Relaxed surfaces of C6Ba3F5 (P3m1)

Miller indices refer to the conventional cell with roughly a = 4.3 Å, c = 12.4 Å. A slab's termination, or an adsorbate's site, needn't be the most stable one. Unless it was free, the lattice is the bulk crystal's, which may come from another functional.

A (0001) slab (3 Ba, 6 C and 5 F atoms), relaxed in r2SCAN with the first 4 atoms held:
14
Lattice="4.3342 0 0 -2.1671 3.7536 0 0 0 25.3807" pbc="T T F"
F 0 2.502 10.57
Ba 2.167 1.251 10.988
F 0 0 12.288
F 2.167 1.251 14.123
F 2.167 1.251 7.451
Ba 0 2.502 7.851
F 0 0 9.023
Ba 0 0 14.845
C 1.444 0 17.537
C 2.89 0 17.537
C -0.722 1.251 17.537
C 0.722 1.251 17.537
C -1.445 2.503 17.537
C 1.445 2.503 17.537
